Relaxed structures: I-43d Y2C3(110) on Cmcm BaPdS2(110)

3 cells of Y2C3(110) on 4 of BaPdS2(110), with [1-10] along [001]; the film is strained by +2.5% and −3.6% in the plane and +1.6% along its normal. The learned potential PET-MAD placed the film on the substrate, for up to three pairs of terminations. DFT then relaxed up to 6 Å on each side of the interface, with the rest of the substrate held and the rest of the film rigid, and the same atoms of each slab alone.

The interface (32 Ba, 72 C, 32 Pd, 64 S and 48 Y atoms), relaxed in r2SCAN+rVV10:
248
Lattice="-11.2096 0 0 -5.6048 -12.6375 0 0 0 48" pbc="T T F"
S -12.611 -8.285 7.146
S -7.006 -8.285 7.146
S -7.006 -1.966 7.146
S -1.401 -1.966 7.146
Ba -12.608 -11.507 7.356
Ba -7.004 -11.507 7.356
Ba -12.608 -5.189 7.356
Ba -7.003 -5.189 7.356
S -9.805 -6.367 8.177
S -4.2 -6.367 8.177
S -9.805 -0.048 8.177
S -4.2 -0.048 8.177
Pd -14.016 -8.13 9.027
Pd -11.199 -8.135 9.023
Pd -8.411 -8.13 9.027
Pd -5.594 -8.135 9.023
Pd -11.199 -1.816 9.023
Pd -8.411 -1.811 9.027
Pd -5.594 -1.816 9.023
Pd -2.806 -1.811 9.027
S -12.608 -9.842 9.895
S -7.004 -9.842 9.895
S -12.608 -3.523 9.895
S -7.004 -3.523 9.895
S -9.807 -8.05 10.975
S -4.202 -8.05 10.975
S -9.807 -1.732 10.975
S -4.202 -1.732 10.975
Ba -15.41 -11.254 11.079
Ba -9.806 -11.254 11.079
Ba -9.806 -4.935 11.079
Ba -4.201 -4.935 11.079
Ba -12.611 -8.516 12.783
Ba -7.006 -8.516 12.783
Ba -7.006 -2.197 12.783
Ba -1.401 -2.197 12.783
S -12.611 -11.693 12.873
S -7.006 -11.693 12.873
S -12.611 -5.374 12.873
S -7.006 -5.374 12.873
S -15.413 -9.957 13.976
S -9.808 -9.957 13.976
S -9.808 -3.638 13.976
S -4.204 -3.638 13.976
Pd -14.012 -11.688 14.782
Pd -11.21 -11.688 14.782
Pd -8.407 -11.688 14.782
Pd -5.605 -11.688 14.782
Pd -11.21 -5.369 14.782
Pd -8.407 -5.369 14.782
Pd -5.605 -5.369 14.782
Pd -2.802 -5.369 14.782
S -12.611 -7.099 15.589
S -7.006 -7.099 15.589
S -7.006 -0.781 15.589
S -1.401 -0.781 15.589
S -15.413 -11.682 16.692
S -9.808 -11.682 16.692
S -9.808 -5.364 16.692
S -4.204 -5.364 16.692
Ba -9.808 -8.54 16.782
Ba -4.204 -8.54 16.782
Ba -9.808 -2.222 16.782
Ba -4.204 -2.222 16.782
Ba -12.611 -12.15 18.503
Ba -7.006 -12.15 18.503
Ba -12.611 -5.832 18.503
Ba -7.006 -5.832 18.503
S -12.611 -9.008 18.593
S -7.006 -9.008 18.593
S -7.006 -2.689 18.593
S -1.401 -2.689 18.593
S -9.808 -7.272 19.696
S -4.204 -7.272 19.696
S -9.808 -0.954 19.696
S -4.204 -0.954 19.696
Pd -14.012 -9.003 20.503
Pd -11.21 -9.003 20.503
Pd -8.407 -9.003 20.503
Pd -5.605 -9.003 20.503
Pd -11.21 -2.684 20.503
Pd -8.407 -2.684 20.503
Pd -5.605 -2.684 20.503
Pd -2.802 -2.684 20.503
S -12.611 -10.734 21.309
S -7.006 -10.734 21.309
S -12.611 -4.415 21.309
S -7.006 -4.415 21.309
S -9.808 -8.998 22.412
S -4.204 -8.998 22.412
S -9.808 -2.679 22.412
S -4.204 -2.679 22.412
Ba -15.413 -12.175 22.502
Ba -9.808 -12.175 22.502
Ba -9.808 -5.856 22.502
Ba -4.204 -5.856 22.502
S -7.012 -12.615 24.213
Ba -12.698 -9.491 24.224
Ba -6.91 -9.449 24.208
Ba -6.965 -3.126 24.162
Ba -1.431 -3.087 24.202
S -12.776 -6.328 24.323
S -6.965 -6.266 24.355
S -7.2 -0.036 24.441
S -9.896 -10.93 25.319
S -9.925 -4.597 25.302
S -4.173 -4.425 25.472
S -15.294 -10.766 25.635
Pd -8.362 -12.572 26.169
Pd -5.562 -12.474 26.249
Pd -11.308 -6.304 26.175
Pd -8.461 -6.263 26.178
Pd -5.625 -0.021 26.213
Pd -2.854 -6.187 26.317
Pd -5.61 -6.147 26.298
Pd -8.412 -0.041 26.521
S -7.007 -7.918 26.982
S -12.69 -8.071 27.075
S -6.909 -1.929 27.07
S -1.289 -1.552 27.173
Ba -9.731 -9.284 27.866
Ba -9.816 -3.12 27.927
S -9.792 -12.49 28.079
S -9.963 -6.212 28.103
Ba -4.416 -9.142 28.196
Ba -3.841 -2.93 28.16
S -4.121 -6.013 28.43
S -15.094 -12.585 28.71
Y -6.844 -12.158 29.166
Y -12.584 -6.467 29.227
Y -6.843 -0.669 29.411
C -7.171 -9.699 29.74
C -12.212 -4.087 29.893
C -11.524 -10.32 29.993
C -11.637 -3.01 30.259
C -7.302 -8.648 30.435
C -11.354 -11.462 30.521
C -5.487 -2.393 30.586
C -8.733 -3.511 30.712
C -14.423 -7.734 30.821
C -8.26 -4.681 30.835
C -14.062 -8.958 30.903
C -10.996 -7.166 30.93
C -2.705 -0.626 30.915
C -8.671 -12.032 30.988
C -5.35 -11.654 31.037
C -4.75 -3.143 31.313
Y -9.96 -1.423 31.353
Y -4.153 -5.584 31.492
Y -9.511 -9.861 31.55
C -7.588 -0.842 31.747
C -10.25 -7.323 31.949
Y -7.751 -6.778 32.043
Y -10.599 -4.77 32.033
C -15.854 -11.576 32.107
Y -13.305 -10.967 32.086
Y -2.134 -2.669 32.112
Y -5.096 -9.069 32.181
Y -4.963 -0.505 32.27
C -13.074 -5.428 32.699
Y -7.068 -3.464 32.706
Y -12.663 -7.802 32.75
Y -7.033 -12.151 32.863
C -7.561 -9.88 33.057
C -5.505 -6.914 33.116
C -7.695 -0.926 33.064
C -11.118 -2.807 33.331
C -11.094 -11.082 33.371
C -5.815 -5.602 33.419
C -2.772 -4.785 33.417
C -8.245 -8.891 33.53
C -11.265 -9.778 33.573
C -11.253 -1.48 33.561
C -14.403 -9.587 33.86
C -8.944 -5.227 33.865
C -3.205 -1.336 33.859
Y -15.488 -11.971 34.532
Y -9.922 -7.612 34.522
Y -4.333 -3.493 34.571
C -15.32 -9.403 34.822
C -4.054 -0.966 34.849
Y -3.858 -6.899 34.982
C -9.585 -5.189 35.046
Y -9.406 -2.763 35.041
Y -9.377 -11.074 35.067
Y -12.206 -4.824 35.109
C -6.832 -11.523 35.203
Y -6.54 -9.038 35.229
C -12.436 -7.311 35.203
C -6.831 -3.098 35.203
Y -6.553 -0.618 35.172
Y -12.737 -9.881 35.672
Y -7.132 -5.669 35.672
Y -1.527 -1.456 35.672
C -6.067 -11.655 36.298
C -11.671 -7.443 36.298
C -6.067 -3.23 36.298
C -14.127 -11.936 36.523
C -8.522 -7.724 36.523
C -2.917 -3.511 36.523
C -8.468 -9.075 36.632
C -2.864 -4.862 36.632
C -8.468 -0.65 36.632
C -11.07 -11.308 36.833
C -5.465 -7.096 36.833
C -11.07 -2.883 36.833
Y -15.517 -9.843 37.437
Y -9.912 -5.631 37.437
Y -4.307 -1.419 37.437
C -10.249 -11.573 37.896
Y -10.572 -9.053 37.925
C -4.645 -7.36 37.896
Y -4.968 -4.84 37.925
C -10.249 -3.148 37.896
Y -10.572 -0.627 37.925
Y -7.669 -11.024 38.017
Y -13.274 -6.812 38.017
Y -7.669 -2.599 38.017
C -13.12 -9.33 38.437
C -7.515 -5.118 38.437
C -1.91 -0.905 38.437
Y -12.797 -11.957 38.548
Y -7.192 -7.745 38.548
Y -1.588 -3.532 38.548
C -13.979 -9.887 39.358
C -8.374 -5.674 39.358
C -2.769 -1.462 39.358
C -5.794 -9.734 39.741
C -11.399 -5.521 39.741
C -5.794 -1.309 39.741
C -8.896 -9.127 39.831
C -3.291 -4.915 39.831
C -8.896 -0.702 39.831
C -6.158 -10.989 39.969
C -11.763 -6.776 39.969
C -6.158 -2.563 39.969
Y -9.937 -11.962 40.158
Y -4.333 -7.75 40.158
Y -9.937 -3.537 40.158
C -10.004 -9.371 40.477
C -4.399 -5.159 40.477
C -10.004 -0.947 40.477
Y -12.291 -8.954 40.783
Y -6.687 -4.742 40.783
Y -1.082 -0.529 40.783
Y -15.152 -11.11 40.865
Y -9.547 -6.897 40.865
Y -3.942 -2.685 40.865

The strained slab of I-43d Y2C3(110) alone (72 C and 48 Y atoms), relaxed in r2SCAN+rVV10:
120
Lattice="-11.2096 0 0 -5.6048 -12.6375 0 0 0 25.6" pbc="T T F"
C -12.059 -12.356 7.287
C -6.457 -8.139 7.287
C -12.06 -3.929 7.285
Y -7.124 -10.412 7.377
Y -12.73 -6.201 7.374
Y -7.124 -1.991 7.375
C -11.602 -11.265 7.732
C -6 -7.048 7.73
C -11.603 -2.838 7.73
C -8.879 -11.9 8.209
C -14.484 -7.688 8.208
C -8.88 -3.475 8.209
C -13.997 -8.862 8.325
C -8.392 -4.649 8.327
C -2.787 -0.437 8.325
C -5.334 -11.386 8.513
C -10.941 -7.173 8.512
C -5.335 -2.961 8.514
Y -10.114 -9.787 8.976
Y -4.51 -5.575 8.976
Y -10.114 -1.362 8.975
Y -13.403 -11.1 9.454
C -7.656 -9.56 9.523
Y -5.032 -8.986 9.524
Y -7.799 -6.886 9.458
C -13.262 -5.347 9.517
Y -10.638 -4.775 9.523
Y -2.193 -2.676 9.454
C -7.657 -1.136 9.519
Y -5.032 -0.562 9.523
C -15.958 -11.515 9.676
C -10.354 -7.303 9.674
C -4.748 -3.09 9.676
Y -7.217 -12.015 10.319
Y -12.822 -7.802 10.318
Y -7.215 -3.589 10.319
C -8.266 -9.385 10.72
C -2.655 -5.173 10.717
C -8.263 -0.959 10.717
C -11.38 -11.266 10.908
C -11.587 -9.922 10.925
C -5.772 -7.053 10.906
C -5.98 -5.708 10.927
C -11.379 -2.841 10.907
C -11.585 -1.497 10.926
C -14.596 -9.41 11.357
C -8.992 -5.206 11.356
C -3.387 -0.983 11.358
Y -15.539 -11.977 11.973
Y -9.934 -7.763 11.972
Y -4.33 -3.551 11.973
Y -9.501 -11.163 12.487
C -15.253 -9.449 12.508
Y -3.896 -6.951 12.488
C -9.648 -5.236 12.508
Y -9.501 -2.739 12.488
C -4.044 -1.024 12.508
Y -6.66 -9.072 12.565
Y -12.264 -4.858 12.567
Y -6.659 -0.646 12.566
C -6.858 -11.573 12.665
C -12.463 -7.36 12.665
C -6.858 -3.148 12.665
Y -12.763 -9.931 13.134
Y -7.158 -5.718 13.134
Y -1.554 -1.506 13.134
C -6.093 -11.705 13.76
C -11.698 -7.492 13.76
C -6.093 -3.28 13.76
C -14.153 -11.986 13.986
C -8.548 -7.774 13.986
C -2.943 -3.561 13.986
C -8.495 -9.124 14.094
C -2.89 -4.912 14.094
C -8.495 -0.699 14.094
C -11.097 -11.358 14.296
C -5.492 -7.146 14.296
C -11.097 -2.933 14.296
Y -15.543 -9.893 14.899
Y -9.938 -5.681 14.899
Y -4.333 -1.468 14.899
C -10.276 -11.622 15.358
Y -10.599 -9.102 15.387
C -4.671 -7.41 15.358
Y -4.994 -4.89 15.387
C -10.276 -3.197 15.358
Y -10.599 -0.677 15.387
Y -7.695 -11.074 15.48
Y -13.3 -6.861 15.48
Y -7.695 -2.649 15.48
C -13.146 -9.38 15.899
C -7.541 -5.167 15.899
C -1.936 -0.955 15.899
Y -12.823 -12.007 16.01
Y -7.219 -7.795 16.01
Y -1.614 -3.582 16.01
C -14.005 -9.936 16.82
C -8.4 -5.724 16.82
C -2.795 -1.511 16.82
C -5.82 -9.783 17.203
C -11.425 -5.571 17.203
C -5.82 -1.358 17.203
C -8.922 -9.177 17.294
C -3.318 -4.964 17.294
C -8.922 -0.752 17.294
C -6.185 -11.038 17.431
C -11.789 -6.826 17.431
C -6.185 -2.613 17.431
Y -9.964 -12.012 17.62
Y -4.359 -7.8 17.62
Y -9.964 -3.587 17.62
C -10.03 -9.421 17.939
C -4.426 -5.209 17.939
C -10.03 -0.996 17.939
Y -12.318 -9.004 18.245
Y -6.713 -4.791 18.245
Y -1.108 -0.579 18.245
Y -15.178 -11.159 18.327
Y -9.573 -6.947 18.327
Y -3.969 -2.734 18.327
